Relaxed structures: Pnma NdBO3(101) on Fm-3m SrO(100)

1 cell of NdBO3(101) on 4 of SrO(100), with [010] along [001]; the film is strained by +4.2% and +2.2% in the plane and −2.4% along its normal. The learned potential PET-MAD placed the film on the substrate, for up to three pairs of terminations. DFT then relaxed up to 6 Å on each side of the interface, with the rest of the substrate held and the rest of the film rigid, and the same atoms of each slab alone.

The interface (16 B, 16 Nd, 76 O and 28 Sr atoms), relaxed in r2SCAN+rVV10:
136
Lattice="3.6408 3.6408 0 -7.2816 7.2816 0 0 0 48" pbc="T T F"
Sr 0 0 6.661
Sr -3.641 3.641 6.661
Sr 0 3.641 6.661
O -1.822 5.457 6.732
O 1.819 5.457 6.732
Sr -3.641 7.282 6.661
O -5.462 9.098 6.732
O -1.821 9.098 6.732
O -0.001 0.001 9.213
Sr -1.82 1.822 9.211
Sr 1.821 1.822 9.211
O -3.642 3.642 9.213
O -0.001 3.642 9.213
Sr -5.461 5.463 9.211
Sr -1.82 5.463 9.211
O -3.642 7.283 9.213
Sr 0 0 11.793
O -1.82 1.82 11.793
O 1.82 1.82 11.793
Sr -3.641 3.641 11.793
Sr 0 3.641 11.793
O -5.461 5.461 11.793
O -1.82 5.461 11.793
Sr -3.641 7.282 11.793
O 0 0 14.367
Sr -1.82 1.82 14.367
Sr 1.82 1.82 14.367
O -3.641 3.641 14.367
O 0 3.641 14.367
Sr -5.461 5.461 14.367
Sr -1.82 5.461 14.367
O -3.641 7.282 14.367
Sr 0 0 16.942
O -1.82 1.82 16.942
O 1.82 1.82 16.942
Sr -3.641 3.641 16.942
Sr 0 3.641 16.942
O -5.461 5.461 16.942
O -1.82 5.461 16.942
Sr -3.641 7.282 16.942
O -3.597 3.599 19.427
Sr -1.765 1.767 19.501
Sr -5.459 5.461 19.54
Sr -1.869 5.512 19.514
O -3.664 7.307 19.499
Sr -5.46 9.1 19.509
O -3.632 10.911 19.539
O -0.058 3.702 19.634
Sr -3.468 3.471 21.825
O 1.732 1.9 21.887
O -2.024 5.672 22.045
O -5.317 5.326 22.083
Sr -3.595 10.872 22.124
O -1.667 1.674 22.327
Sr 0.058 3.587 22.308
Sr -3.838 7.481 22.361
B -1.882 5.53 23.574
O -2.293 4.17 23.883
O -0.516 5.918 23.88
Nd -1.148 8.427 24.288
O -2.771 6.436 24.405
O -5.541 7.206 24.544
O -3.591 9.215 24.495
Nd -2.043 2.055 24.803
B -6.818 6.826 24.876
O 0.304 3.349 25.273
O -0.378 0.397 25.538
B -0.429 4.087 26.183
Nd -5.317 8.974 26.233
O -1.662 3.666 26.636
O -4.594 4.625 26.575
O 0.005 5.313 26.642
B -5.489 5.525 27.117
Nd -2.448 6.085 27.082
O -5.044 6.78 27.447
O -3.123 8.756 27.397
O 0.206 1.768 28.208
O 1.911 3.441 28.233
Nd -2.275 2.298 28.547
B 0.664 3 28.625
O -1.22 6.806 28.998
O -3.1 4.771 29.066
O -0.17 3.848 29.328
Nd -6.781 6.798 29.305
B -4.387 4.39 29.402
O -4.548 8.233 29.952
O -1.511 8.782 30.245
B -5.315 8.979 30.796
O 1.391 5.885 30.868
Nd -2.92 6.568 30.894
O 0.681 1.311 31.131
O 2.437 2.923 31.201
B 0.56 6.707 31.571
Nd -0.115 3.742 31.665
O -0.704 6.289 31.938
O -2.589 4.273 32.018
O -4.691 6.681 32.72
O -2.937 8.306 32.801
Nd -7.168 7.206 33.073
B -4.201 7.887 33.167
O 1.199 4.388 33.539
O -0.682 2.353 33.607
Nd -4.363 4.379 33.846
B -1.968 1.972 33.943
O -5.033 8.711 33.869
O -2.129 5.814 34.493
O 0.908 6.363 34.786
B -2.897 6.56 35.337
Nd -0.501 4.15 35.436
O -3.472 10.748 35.41
O -4.182 6.174 35.673
O -2.426 7.786 35.742
B -0.654 0.663 36.167
Nd -4.985 8.647 36.233
O -0.185 1.881 36.6
O 1.753 3.853 36.571
O -2.217 4.199 37.358
O -0.51 5.856 37.4
Nd -4.738 4.781 37.673
B -1.752 5.421 37.764
O -5.562 7.262 38.234
O -3.607 9.241 38.224
O -2.619 6.294 38.412
B -6.821 6.851 38.627
Nd -1.969 1.999 38.728
O -0.281 0.319 39.495
O 0.396 3.277 39.573
B -0.492 4.173 40.147
O -4.633 4.662 40.083
Nd -5.213 8.883 40.074
O -1.809 3.833 40.318
O -0.129 5.475 40.37
Nd -2.503 6.196 40.687
B -5.474 5.514 40.817
O -4.958 6.737 41.146
O -3.064 8.654 41.141

The strained slab of Pnma NdBO3(101) alone (16 B, 16 Nd and 48 O atoms), relaxed in r2SCAN+rVV10:
80
Lattice="3.6408 3.6408 0 -7.2816 7.2816 0 0 0 30.72" pbc="T T F"
O -2.323 4.226 6.748
O -0.565 5.956 6.746
B -1.8 5.453 7.053
Nd -1.129 8.4 7.194
O -5.465 7.121 7.506
O -3.496 9.126 7.451
B -6.787 6.793 7.664
Nd -2.078 2.097 7.809
O -2.65 6.322 7.758
O -0.41 0.42 8.191
O 0.31 3.341 8.348
Nd -5.284 8.945 9.05
B -0.434 4.096 9.206
O -4.631 4.647 9.419
O -1.699 3.689 9.598
O -0.007 5.353 9.604
B -5.515 5.535 10.027
Nd -2.532 6.167 10.13
O -5.051 6.766 10.41
O -3.126 8.744 10.364
O 0.204 1.774 11.177
O 1.919 3.457 11.203
Nd -2.261 2.292 11.54
B 0.676 3.002 11.59
O -1.208 6.81 11.986
O -3.089 4.775 12.054
O -0.159 3.851 12.316
Nd -6.77 6.802 12.293
B -4.375 4.394 12.39
O -4.536 8.236 12.94
O -5.14 5.145 13.232
B -5.304 8.983 13.784
O -2.238 2.248 13.856
Nd -2.908 6.572 13.882
O 0.693 1.315 14.119
O 2.449 2.926 14.188
B -3.07 3.07 14.559
Nd -0.103 3.746 14.653
O -0.693 6.293 14.926
O -2.578 4.277 15.006
O -4.68 6.685 15.708
O -2.925 8.31 15.789
Nd -7.157 7.21 16.061
B -4.189 7.891 16.155
O 1.21 4.391 16.527
O -0.67 2.356 16.595
Nd -4.351 4.383 16.834
B -1.957 1.975 16.931
O -5.022 8.714 16.857
O -2.118 5.818 17.481
O -2.721 2.726 17.774
B -2.885 6.564 18.325
Nd -0.49 4.153 18.424
O -7.101 7.111 18.398
O -4.17 6.178 18.661
O -2.414 7.79 18.73
B -0.642 0.667 19.155
Nd -4.974 8.651 19.221
O -0.174 1.885 19.588
O 1.764 3.857 19.559
O -2.205 4.203 20.346
O -0.498 5.86 20.387
Nd -4.726 4.785 20.661
B -1.74 5.424 20.752
O -5.55 7.266 21.222
O -3.595 9.245 21.212
O -2.608 6.298 21.4
B -6.81 6.854 21.615
Nd -1.957 2.003 21.716
O -0.269 0.322 22.483
O 0.408 3.281 22.561
B -0.48 4.177 23.135
O -4.622 4.666 23.07
Nd -5.201 8.887 23.061
O -1.797 3.837 23.306
O -0.118 5.478 23.358
Nd -2.491 6.199 23.675
B -5.462 5.517 23.805
O -4.947 6.741 24.134
O -3.052 8.658 24.129
